Relaxed structures from a DFT study of the reaction Ti* + SiCl4(g) → [1 Si in Ti's place]* + TiCl4(g) at a top Ti atom (originally bonded to 5 O) on bare rutile TiO2(110)

They can include metastable forms and reference structures, such as a clean host or a free molecule. Learned potentials proposed many of the starting structures, and made any amorphous part.

A slab (H12O78SiTi35), relaxed in r2SCAN+rVV10 with the first 54 atoms held:
126
Lattice="10.9719 0 0 3.3121 10.4601 0 0 0 30" pbc="T T F"
H 0.693 0.504 6
H 3.074 2.247 6
H 5.455 3.991 6
H 7.835 5.734 6
H 10.216 7.477 6
H 12.597 9.221 6
H 6.201 1.511 6.433
O 2.484 1.582 6.391
O 4.865 3.325 6.391
H 8.581 3.255 6.433
H 10.962 4.998 6.433
O 7.245 5.068 6.391
H 2.371 6.741 6.433
O 9.626 6.812 6.391
H 4.751 8.485 6.433
O 12.007 8.555 6.391
H 7.132 10.228 6.433
O 3.415 10.299 6.391
O 6.676 0.872 7.001
O 9.057 2.615 7.001
O 11.438 4.358 7.001
O 2.846 6.102 7.001
O 5.227 7.845 7.001
O 7.608 9.588 7.001
Ti 0 0 8.27
Ti 5.486 0 8.27
O 9.032 0.152 8.27
O 4.321 1.591 8.27
Ti 2.381 1.743 8.27
Ti 7.867 1.743 8.27
O 11.413 1.895 8.27
O 6.701 3.335 8.27
Ti 4.761 3.487 8.27
Ti 10.247 3.487 8.27
O 2.821 3.639 8.27
O 9.082 5.078 8.27
Ti 1.656 5.23 8.27
Ti 7.142 5.23 8.27
O 5.202 5.382 8.27
O 11.463 6.821 8.27
Ti 4.037 6.973 8.27
Ti 9.523 6.973 8.27
O 7.583 7.125 8.27
O 2.871 8.565 8.27
Ti 6.417 8.717 8.27
Ti 11.903 8.717 8.27
O 9.963 8.869 8.27
O 5.252 10.308 8.27
O 6.676 0.872 9.538
O 9.057 2.615 9.538
O 11.438 4.358 9.538
O 2.846 6.102 9.538
O 5.227 7.845 9.538
O 7.608 9.588 9.538
O 0.024 0.003 10.311
O 2.395 1.74 10.32
O 4.766 3.475 10.311
O 7.156 5.225 10.302
O 9.537 6.969 10.305
O 11.919 8.712 10.301
Ti 5.914 4.414 11.446
Ti 13.069 9.654 11.446
O 8.637 0.7 11.548
Ti 1.172 0.949 11.499
O 11.015 2.449 11.548
Ti 3.522 2.666 11.5
O 2.424 4.193 11.55
O 4.806 5.931 11.548
Ti 8.298 6.166 11.469
O 7.186 7.671 11.545
Ti 10.681 7.908 11.468
O 9.573 9.419 11.545
O 4.737 1.034 11.559
O 7.115 2.781 11.559
O 9.491 4.523 11.555
O 11.878 6.271 11.555
O 3.285 8.011 11.559
O 5.669 9.75 11.559
Ti 6.651 0.919 11.68
Ti 9.033 2.663 11.679
Ti 11.408 4.413 11.673
Ti 2.823 6.145 11.68
Ti 5.199 7.893 11.68
Ti 7.581 9.635 11.673
O 0.011 0.002 12.849
O 4.77 3.485 12.849
O 7.146 5.228 12.842
O 9.532 6.973 12.843
O 11.918 8.719 12.842
O 2.389 1.746 12.877
O 6.678 0.879 13.522
O 9.072 2.605 13.521
O 11.433 4.376 13.514
O 2.861 6.092 13.522
O 5.23 7.852 13.522
O 7.631 9.568 13.513
Ti 0.031 0.014 14.629
Si 2.392 1.741 14.56
Ti 4.755 3.465 14.63
Ti 7.158 5.234 14.633
Ti 9.534 6.97 14.64
Ti 11.91 8.707 14.633
O 2.02 0.039 14.887
O 4.127 1.581 14.886
O 0.656 1.9 14.888
O 2.764 3.443 14.889
O 9.057 5.106 14.946
O 11.455 6.861 14.947
O 7.612 7.08 14.947
O 10.01 8.835 14.947
Ti 5.454 0.025 14.992
O 9.105 0.128 14.95
Ti 7.879 1.74 15.004
O 6.651 3.352 14.951
Ti 10.303 3.455 14.993
Ti 1.684 5.173 14.993
O 5.213 5.313 14.951
Ti 4.049 6.97 15.005
O 2.883 8.628 14.95
Ti 6.413 8.767 14.993
O 6.647 0.896 16.053
O 9.108 2.584 16.053
O 11.44 4.367 16.07
O 2.871 6.052 16.054
O 5.224 7.888 16.054
O 7.627 9.574 16.069
